Relaxed surfaces of MoIr2Ti3 (P-3m1)

Miller indices refer to the conventional cell with roughly a = 4.4 Å, c = 5.4 Å. A slab's termination, or an adsorbate's site, needn't be the most stable one. Unless it was free, the lattice is the bulk crystal's, which may come from another functional.

A (01-12) slab (8 Ir, 4 Mo and 12 Ti atoms), relaxed in r2SCAN:
24
Lattice="4.3862 0 0 0 9.3056 0 0 0 21.3172" pbc="T T F"
Ti 0 1.551 7.32
Ti 0 4.62 7.365
Mo 2.193 6.211 7.406
Ti 0 7.787 7.404
Ir 2.193 0.012 7.501
Ir 2.193 3.103 7.531
Ti 2.193 1.554 9.55
Ti 2.193 4.65 9.547
Ti 2.193 7.758 9.518
Mo 0 0.005 9.569
Ir 0 3.112 9.569
Ir 0 6.183 9.557
Mo 2.193 3.096 11.748
Ir 2.193 9.295 11.748
Ti 0 1.547 11.767
Ti 0 4.649 11.799
Ir 2.193 6.224 11.76
Ti 0 7.757 11.77
Ir 0 3.089 13.817
Ir 0 9.303 13.786
Ti 2.193 4.62 13.913
Mo 0 6.196 13.911
Ti 2.193 1.55 13.997
Ti 2.193 7.787 13.952

A (01-12) slab with H added as an adsorbate (1 H, 16 Ir, 8 Mo and 24 Ti atoms), relaxed in r2SCAN with the first 24 atoms held:
49
Lattice="8.7725 0 0 0 9.3056 0 0 0 21.3172" pbc="T T F"
Ti 0 1.551 6.07
Ti 4.386 1.551 6.07
Ti 0 4.62 6.115
Ti 4.386 4.62 6.115
Mo 2.193 6.211 6.156
Mo 6.579 6.211 6.156
Ti 0 7.787 6.154
Ti 4.386 7.787 6.154
Ir 2.193 0.012 6.251
Ir 6.579 0.012 6.251
Ir 2.193 3.103 6.281
Ir 6.579 3.103 6.281
Mo 0 0.005 8.319
Mo 4.386 0.005 8.319
Ti 2.193 1.554 8.3
Ti 6.579 1.554 8.3
Ir 0 3.112 8.319
Ir 4.386 3.112 8.319
Ti 2.193 4.65 8.297
Ti 6.579 4.65 8.297
Ir 0 6.183 8.307
Ir 4.386 6.183 8.307
Ti 2.193 7.758 8.268
Ti 6.579 7.758 8.268
Ti 0.006 1.55 10.514
Ti 4.385 1.55 10.517
Mo 2.198 3.097 10.499
Mo 6.578 3.098 10.495
Ti 4.386 4.647 10.548
Ti 0.003 4.651 10.543
Ir 2.202 6.228 10.515
Ir 6.571 6.222 10.502
Ti -0.001 7.76 10.517
Ti 4.391 7.763 10.52
Ir 2.197 9.293 10.5
Ir 6.579 9.297 10.495
Ir 0 0.007 12.528
Ir 4.386 9.303 12.536
Ir 0 3.086 12.56
Ir 4.384 3.098 12.57
Mo 0.01 6.204 12.641
Ti 6.577 1.552 12.745
Ti 2.196 4.632 12.693
Ti 6.582 4.609 12.666
Mo 4.463 6.201 12.675
Ti 2.193 7.784 12.725
Ti 6.581 7.8 12.712
Ti 2.197 1.556 12.752
H 1.544 6.213 13.776

A (01-12) slab with H added as an adsorbate (1 H, 16 Ir, 8 Mo and 24 Ti atoms), relaxed in r2SCAN with the first 24 atoms held:
49
Lattice="8.7725 0 0 0 9.3056 0 0 0 21.3172" pbc="T T F"
Ti 0 1.551 6.07
Ti 4.386 1.551 6.07
Ti 0 4.62 6.115
Ti 4.386 4.62 6.115
Mo 2.193 6.211 6.156
Mo 6.579 6.211 6.156
Ti 0 7.787 6.154
Ti 4.386 7.787 6.154
Ir 2.193 0.012 6.251
Ir 6.579 0.012 6.251
Ir 2.193 3.103 6.281
Ir 6.579 3.103 6.281
Mo 0 0.005 8.319
Mo 4.386 0.005 8.319
Ti 2.193 1.554 8.3
Ti 6.579 1.554 8.3
Ir 0 3.112 8.319
Ir 4.386 3.112 8.319
Ti 2.193 4.65 8.297
Ti 6.579 4.65 8.297
Ir 0 6.183 8.307
Ir 4.386 6.183 8.307
Ti 2.193 7.758 8.268
Ti 6.579 7.758 8.268
Ti 0 1.548 10.514
Ti 4.386 1.548 10.514
Mo 2.193 3.091 10.488
Mo 6.579 3.101 10.498
Ti 0.001 4.65 10.549
Ti 4.386 4.65 10.549
Ir 2.193 6.227 10.506
Ir 6.579 6.223 10.521
Ti 4.388 7.759 10.523
Ti 8.771 7.759 10.523
Ir 2.193 9.298 10.488
Ir 6.579 9.294 10.498
Ir 4.389 0.004 12.532
Ir 8.77 0.004 12.532
Ir 0.001 3.085 12.564
Ir 4.385 3.085 12.564
Ti 6.579 1.552 12.749
Ti 2.193 4.601 12.662
Ti 6.579 4.616 12.673
Mo 0.003 6.198 12.673
Mo 4.384 6.198 12.673
Ti 2.193 7.814 12.697
Ti 6.579 7.792 12.72
Ti 2.193 1.556 12.75
H 2.193 6.209 13.758

A (01-12) slab with H added as an adsorbate (1 H, 16 Ir, 8 Mo and 24 Ti atoms), relaxed in r2SCAN with the first 24 atoms held:
49
Lattice="8.7725 0 0 0 9.3056 0 0 0 21.3172" pbc="T T F"
Ti 0 1.551 6.07
Ti 4.386 1.551 6.07
Ti 0 4.62 6.115
Ti 4.386 4.62 6.115
Mo 2.193 6.211 6.156
Mo 6.579 6.211 6.156
Ti 0 7.787 6.154
Ti 4.386 7.787 6.154
Ir 2.193 0.012 6.251
Ir 6.579 0.012 6.251
Ir 2.193 3.103 6.281
Ir 6.579 3.103 6.281
Mo 0 0.005 8.319
Mo 4.386 0.005 8.319
Ti 2.193 1.554 8.3
Ti 6.579 1.554 8.3
Ir 0 3.112 8.319
Ir 4.386 3.112 8.319
Ti 2.193 4.65 8.297
Ti 6.579 4.65 8.297
Ir 0 6.183 8.307
Ir 4.386 6.183 8.307
Ti 2.193 7.758 8.268
Ti 6.579 7.758 8.268
Ti 0 1.538 10.497
Ti 4.386 1.552 10.515
Mo 2.168 3.1 10.512
Mo 6.604 3.1 10.512
Ti 0 4.671 10.53
Ir 2.195 6.223 10.515
Ir 6.578 6.223 10.515
Ti 0 7.767 10.52
Ti 4.386 7.759 10.517
Ir 2.198 9.3 10.499
Ir 6.575 9.3 10.499
Ti 4.386 4.646 10.559
Ir 4.386 0.017 12.532
Ir 0 9.291 12.535
Ir 0 3.082 12.638
Ir 4.386 3.078 12.56
Ti 2.173 4.621 12.682
Ti 6.6 4.621 12.682
Mo 0 6.219 12.659
Mo 4.386 6.192 12.667
Ti 2.2 7.788 12.704
Ti 6.573 7.788 12.704
Ti 2.167 1.551 12.759
Ti 6.605 1.551 12.759
H 0 3.12 14.273

A (01-12) slab (16 Ir, 8 Mo and 24 Ti atoms), relaxed in HSE06+D4 with the first 24 atoms held:
48
Lattice="8.7725 0 0 0 9.3056 0 0 0 21.3172" pbc="T T F"
Ti 0 1.551 6.07
Ti 4.386 1.551 6.07
Ti 0 4.62 6.115
Ti 4.386 4.62 6.115
Mo 2.193 6.211 6.156
Mo 6.579 6.211 6.156
Ti 0 7.787 6.154
Ti 4.386 7.787 6.154
Ir 2.193 0.012 6.251
Ir 6.579 0.012 6.251
Ir 2.193 3.103 6.281
Ir 6.579 3.103 6.281
Mo 0 0.005 8.319
Mo 4.386 0.005 8.319
Ti 2.193 1.554 8.3
Ti 6.579 1.554 8.3
Ir 0 3.112 8.319
Ir 4.386 3.112 8.319
Ti 2.193 4.65 8.297
Ti 6.579 4.65 8.297
Ir 0 6.183 8.307
Ir 4.386 6.183 8.307
Ti 2.193 7.758 8.268
Ti 6.579 7.758 8.268
Ti 0 1.548 10.463
Ti 4.386 1.548 10.463
Mo 2.193 3.097 10.454
Mo 6.579 3.097 10.454
Ti 0 4.648 10.505
Ti 4.386 4.648 10.505
Ir 2.193 6.228 10.457
Ir 6.579 6.228 10.457
Ti 0 7.76 10.471
Ti 4.386 7.76 10.471
Ir 2.193 9.296 10.451
Ir 6.579 9.296 10.451
Ir 0 0.009 12.445
Ir 4.386 0.009 12.445
Ir 0 3.082 12.48
Ir 4.386 3.082 12.48
Ti 2.193 4.617 12.575
Ti 6.579 4.617 12.575
Mo 0 6.194 12.592
Mo 4.386 6.194 12.592
Ti 2.193 7.793 12.629
Ti 6.579 7.793 12.629
Ti 2.193 1.541 12.654
Ti 6.579 1.541 12.654

A (01-12) slab with H added as an adsorbate (1 H, 16 Ir, 8 Mo and 24 Ti atoms), relaxed in HSE06+D4 with the first 24 atoms held:
49
Lattice="8.7725 0 0 0 9.3056 0 0 0 21.3172" pbc="T T F"
Ti 0 1.551 6.07
Ti 4.386 1.551 6.07
Ti 0 4.62 6.115
Ti 4.386 4.62 6.115
Mo 2.193 6.211 6.156
Mo 6.579 6.211 6.156
Ti 0 7.787 6.154
Ti 4.386 7.787 6.154
Ir 2.193 0.012 6.251
Ir 6.579 0.012 6.251
Ir 2.193 3.103 6.281
Ir 6.579 3.103 6.281
Mo 0 0.005 8.319
Mo 4.386 0.005 8.319
Ti 2.193 1.554 8.3
Ti 6.579 1.554 8.3
Ir 0 3.112 8.319
Ir 4.386 3.112 8.319
Ti 2.193 4.65 8.297
Ti 6.579 4.65 8.297
Ir 0 6.183 8.307
Ir 4.386 6.183 8.307
Ti 2.193 7.758 8.268
Ti 6.579 7.758 8.268
Ir 6.569 6.222 10.446
Ti 0.004 1.547 10.463
Ti 4.385 1.548 10.467
Mo 2.196 3.094 10.456
Mo 6.577 3.097 10.452
Ti 0.003 4.649 10.506
Ti 4.389 4.645 10.509
Ir 2.207 6.227 10.458
Ti 4.391 7.76 10.475
Ti 8.771 7.754 10.475
Ir 2.196 9.289 10.456
Ir 6.578 9.295 10.452
Ir -0.001 0.016 12.443
Ir 4.382 0.001 12.45
Ir -0.001 3.068 12.479
Ir 4.383 3.089 12.487
Ti 2.191 4.627 12.601
Ti 6.579 4.608 12.583
Mo 0.024 6.201 12.572
Mo 4.475 6.2 12.606
Ti 2.183 7.791 12.646
Ti 6.572 7.8 12.637
Ti 2.197 1.544 12.664
Ti 6.573 1.539 12.654
H 1.591 6.21 13.691
